Relaxed surfaces of BeCdGe2P4 (I-4)

Miller indices refer to the conventional cell with roughly a = 5.5 Å, c = 10.8 Å. A slab's termination, or an adsorbate's site, needn't be the most stable one. Unless it was free, the lattice is the bulk crystal's, which may come from another functional.

A (100) slab with H added as an adsorbate (3 Be, 3 Cd, 6 Ge, 1 H and 12 P atoms, net moment 1 μB), relaxed in RPBE with the first 14 atoms held:
25
Lattice="5.5252 0 0 0 10.9257 0 0 0 22.6467" pbc="T T F"
P 3.46 1.879 6.024
P 1.911 3.537 6.196
Ge 5.486 2.632 7.356
Cd 0.612 8.888 7.372
Ge 2.481 10.896 7.351
Be 2.521 4.919 7.742
P 4.303 4.295 8.582
P 1.508 6.704 8.582
P 1.124 1.207 8.841
P 4.106 9.688 8.785
Cd 2.763 2.76 10.073
Ge 0 5.613 10.073
Ge 2.763 8.125 10.073
Be 0 10.807 10.073
P 4.35 1.154 11.409
P 1.467 9.675 11.351
P 4.023 6.703 11.544
P 1.202 4.313 11.558
Be 2.947 5.015 12.415
Ge 5.403 2.769 12.789
Cd 5.106 8.736 12.852
Ge 3.09 10.725 12.966
P 2.061 2.084 13.825
P 3.551 3.752 14.054
H 1.73 1.87 15.198

A (100) slab with H added as an adsorbate (3 Be, 3 Cd, 6 Ge, 1 H and 12 P atoms, net moment 1 μB), relaxed in RPBE with the first 14 atoms held:
25
Lattice="5.5252 0 0 0 10.9257 0 0 0 22.6467" pbc="T T F"
P 3.46 1.879 6.024
P 1.911 3.537 6.196
Ge 5.486 2.632 7.356
Cd 0.612 8.888 7.372
Ge 2.481 10.896 7.351
Be 2.521 4.919 7.742
P 4.303 4.295 8.582
P 1.508 6.704 8.582
P 1.124 1.207 8.841
P 4.106 9.688 8.785
Cd 2.763 2.76 10.073
Ge 0 5.613 10.073
Ge 2.763 8.125 10.073
Be 0 10.807 10.073
P 4.409 1.205 11.326
P 1.369 9.644 11.367
P 4.032 6.712 11.549
P 1.209 4.299 11.557
Be 2.989 4.956 12.376
Ge 2.823 0.166 12.676
Ge 5.498 2.697 12.809
Cd 5.414 8.39 13.21
H 3.563 10.059 13.642
P 3.557 3.606 13.964
P 1.972 1.964 14.115

A (100) slab with H added as an adsorbate (3 Be, 3 Cd, 6 Ge, 1 H and 12 P atoms, net moment 1 μB), relaxed in RPBE with the first 14 atoms held:
25
Lattice="5.5252 0 0 0 10.9257 0 0 0 22.6467" pbc="T T F"
P 3.46 1.879 6.024
P 1.911 3.537 6.196
Ge 5.486 2.632 7.356
Cd 0.612 8.888 7.372
Ge 2.481 10.896 7.351
Be 2.521 4.919 7.742
P 4.303 4.295 8.582
P 1.508 6.704 8.582
P 1.124 1.207 8.841
P 4.106 9.688 8.785
Cd 2.763 2.76 10.073
Ge 0 5.613 10.073
Ge 2.763 8.125 10.073
Be 0 10.807 10.073
P 1.465 9.751 11.287
P 4.425 1.196 11.387
P 1.245 4.329 11.54
P 4.096 6.808 11.578
H 0.814 8.903 12.237
Be 3.018 5.049 12.337
Ge 0.003 2.756 12.814
Ge 2.931 0.149 12.887
P 3.584 3.71 13.936
Cd 4.046 8.733 14.086
P 2.003 2.094 14.156

A (100) slab with H added as an adsorbate (3 Be, 3 Cd, 6 Ge, 1 H and 12 P atoms, net moment 0.9 μB), relaxed in RPBE with the first 14 atoms held:
25
Lattice="5.5252 0 0 0 10.9257 0 0 0 22.6467" pbc="T T F"
P 3.46 1.879 6.024
P 1.911 3.537 6.196
Ge 5.486 2.632 7.356
Cd 0.612 8.888 7.372
Ge 2.481 10.896 7.351
Be 2.521 4.919 7.742
P 4.303 4.295 8.582
P 1.508 6.704 8.582
P 1.124 1.207 8.841
P 4.106 9.688 8.785
Cd 2.763 2.76 10.073
Ge 0 5.613 10.073
Ge 2.763 8.125 10.073
Be 0 10.807 10.073
P 4.357 1.148 11.401
P 1.431 9.663 11.362
P 1.248 4.297 11.501
P 4.011 6.707 11.552
Ge 5.367 2.817 12.738
Be 2.57 5.43 12.747
Cd 0.623 7.663 12.709
Ge 3.009 10.886 12.999
H 1.834 6.48 13.599
P 3.394 3.692 13.924
P 1.902 2.082 13.952

A (100) slab with H added as an adsorbate (3 Be, 3 Cd, 6 Ge, 1 H and 12 P atoms, net moment 0.3 μB), relaxed in RPBE with the first 14 atoms held:
25
Lattice="5.5252 0 0 0 10.9257 0 0 0 22.6467" pbc="T T F"
P 3.46 1.879 6.024
P 1.911 3.537 6.196
Ge 5.486 2.632 7.356
Cd 0.612 8.888 7.372
Ge 2.481 10.896 7.351
Be 2.521 4.919 7.742
P 4.303 4.295 8.582
P 1.508 6.704 8.582
P 1.124 1.207 8.841
P 4.106 9.688 8.785
Cd 2.763 2.76 10.073
Ge 0 5.613 10.073
Ge 2.763 8.125 10.073
Be 0 10.807 10.073
P 4.351 1.168 11.312
P 1.458 9.704 11.384
P 1.205 4.259 11.562
P 3.992 6.673 11.571
Be 2.965 4.908 12.445
Ge 5.373 2.724 12.73
Cd 5 8.793 12.732
Ge 3.186 10.809 12.893
H 1.26 2.047 13.887
P 3.669 3.636 14.062
P 2.624 1.738 14.54

A (100) slab (3 Be, 3 Cd, 6 Ge and 12 P atoms), relaxed in RPBE with the first 14 atoms held:
24
Lattice="5.5252 0 0 0 10.9257 0 0 0 22.6467" pbc="T T F"
P 3.46 1.879 6.024
P 1.911 3.537 6.196
Ge 5.486 2.632 7.356
Cd 0.612 8.888 7.372
Ge 2.481 10.896 7.351
Be 2.521 4.919 7.742
P 4.303 4.295 8.582
P 1.508 6.704 8.582
P 1.124 1.207 8.841
P 4.106 9.688 8.785
Cd 2.763 2.76 10.073
Ge 0 5.613 10.073
Ge 2.763 8.125 10.073
Be 0 10.807 10.073
P 4.398 1.207 11.306
P 1.418 9.688 11.364
P 1.219 4.294 11.565
P 4.015 6.701 11.563
Be 2.999 4.918 12.404
Ge 0.032 2.633 12.791
Cd 4.902 8.894 12.77
Ge 3.041 10.899 12.797
P 3.605 3.538 13.952
P 2.056 1.88 14.122
